Relaxed crystal structures

Mn4O5(OH)3 (P1), relaxed in r2SCAN+U:
{"group": "P1", "cell": {"a": 5.263, "b": 5.108, "c": 5.265, "alpha": 93.82, "beta": 113.59, "gamma": 86.17}, "sites": [["Mn", "1a", 0.755, 0.012, 0.752], ["Mn", "1a", 0.2375, 0.5022, 0.7411], ["Mn", "1a", 0.234, 0.9975, 0.2558], ["Mn", "1a", 0.7587, 0.4957, 0.2554], ["O", "1a", 0.3809, 0.1819, 0.6186], ["O", "1a", 0.6127, 0.6333, 0.8719], ["O", "1a", 0.6218, 0.8781, 0.3659], ["O", "1a", 0.3718, 0.3726, 0.1169], ["O", "1a", 0.8665, 0.1332, 0.1221], ["O", "1a", 0.1201, 0.6331, 0.3906], ["O", "1a", 0.1145, 0.826, 0.8886], ["O", "1a", 0.8852, 0.3731, 0.6208], ["H", "1a", 0.7155, 0.5262, 0.7711], ["H", "1a", 0.7087, 0.9818, 0.2661], ["H", "1a", 0.2727, 0.4799, 0.2207]]}

Mn4O5(OH)3 (P-1), relaxed in r2SCAN+U:
{"group": "P-1", "cell": {"a": 5.306, "b": 10.064, "c": 5.308, "alpha": 88.95, "beta": 114.32, "gamma": 91.03}, "sites": [["Mn", "2i", 0.7537, 0.0039, 0.7444], ["Mn", "2i", 0.2382, 0.2326, 0.7466], ["Mn", "2i", 0.7578, 0.2274, 0.2584], ["Mn", "2i", 0.7652, 0.5063, 0.7548], ["O", "2i", 0.3909, 0.067, 0.6152], ["O", "2i", 0.8853, 0.0665, 0.1081], ["O", "2i", 0.6185, 0.307, 0.8804], ["O", "2i", 0.3618, 0.1721, 0.1401], ["O", "2i", 0.118, 0.3047, 0.3846], ["O", "2i", 0.8669, 0.1687, 0.6309], ["O", "2i", 0.3765, 0.5664, 0.6263], ["O", "2i", 0.8781, 0.5687, 0.1177], ["H", "2i", 0.7124, 0.2566, 0.7839], ["H", "2i", 0.2696, 0.2302, 0.235], ["H", "2i", 0.2831, 0.5143, 0.7289]]}

Mn4O5(OH)3 (Pm), relaxed in r2SCAN+U:
{"group": "Pm", "cell": {"a": 5.186, "b": 2.873, "c": 8.792, "beta": 93.81}, "sites": [["Mn", "1a", 0, 0, 0], ["Mn", "1b", 0.4554, 0.5, 0.2463], ["Mn", "1a", 0.0291, 0, 0.505], ["Mn", "1b", 0.5272, 0.5, 0.7645], ["O", "1a", 0.3113, 0, 0.13], ["O", "1a", 0.6882, 0, 0.8808], ["O", "1b", 0.8613, 0.5, 0.125], ["O", "1b", 0.1309, 0.5, 0.8914], ["O", "1a", 0.6111, 0, 0.3761], ["O", "1b", 0.1243, 0.5, 0.3792], ["O", "1b", 0.8968, 0.5, 0.6287], ["O", "1a", 0.3883, 0, 0.6402], ["H", "1b", 0.9656, 0.5, 0.2284], ["H", "1b", 0.999, 0.5, 0.7318], ["H", "1a", 0.5265, 0, 0.4768]]}

Mn4O5(OH)3 (Cm), relaxed in r2SCAN+U:
{"group": "Cm", "cell": {"a": 8.811, "b": 5.808, "c": 5.089, "beta": 94.1}, "sites": [["Mn", "2a", 0.004, 0, 0.997], ["Mn", "2a", 0.5007, 0, 0.9909], ["Mn", "4b", 0.7459, 0.254, 0.5159], ["O", "2a", 0.8621, 0, 0.6821], ["O", "2a", 0.1328, 0, 0.3316], ["O", "2a", 0.6145, 0, 0.3756], ["O", "2a", 0.3707, 0, 0.6447], ["O", "4b", 0.8778, 0.2465, 0.1361], ["O", "4b", 0.6172, 0.2532, 0.8701], ["H", "2a", 0.5207, 0, 0.4788], ["H", "4b", 0.7768, 0.2479, 0.0271]]}

Mn4O5(OH)3 (Cm), relaxed in r2SCANh:
{"group": "Cm", "cell": {"a": 8.791, "b": 5.708, "c": 5.102, "beta": 94.93}, "sites": [["Mn", "2a", 0.004, 0, 0.997], ["Mn", "2a", 0.5013, 0, 0.9933], ["Mn", "4b", 0.7451, 0.2551, 0.5185], ["O", "2a", 0.8633, 0, 0.6865], ["O", "2a", 0.1316, 0, 0.3305], ["O", "2a", 0.6148, 0, 0.3856], ["O", "2a", 0.3705, 0, 0.6388], ["O", "4b", 0.8798, 0.2457, 0.1335], ["O", "4b", 0.6167, 0.2556, 0.8763], ["H", "2a", 0.5197, 0, 0.4828], ["H", "4b", 0.7773, 0.248, 0.0279]]}

Mn4O5(OH)3 (P1), relaxed in r2SCAN+U:
{"group": "P1", "cell": {"a": 4.415, "b": 5.729, "c": 5.06, "alpha": 90.1, "beta": 89.14, "gamma": 92.87}, "sites": [["Mn", "1a", 0, 0.145, 0.25], ["Mn", "1a", 0.0022, 0.8825, 0.7653], ["Mn", "1a", 0.5203, 0.3666, 0.7717], ["Mn", "1a", 0.5255, 0.6554, 0.264], ["O", "1a", 0.2476, 0.397, 0.444], ["O", "1a", 0.2323, 0.1371, 0.9261], ["O", "1a", 0.7293, 0.414, 0.0979], ["O", "1a", 0.7735, 0.1028, 0.5777], ["O", "1a", 0.7704, 0.62, 0.6045], ["O", "1a", 0.774, 0.8991, 0.0791], ["O", "1a", 0.2323, 0.6421, 0.9398], ["O", "1a", 0.2841, 0.8902, 0.4529], ["H", "1a", 0.0703, 0.4829, 0.5173], ["H", "1a", 0.0502, 0.5471, 0.005], ["H", "1a", 0.4742, 0.9842, 0.5146]]}
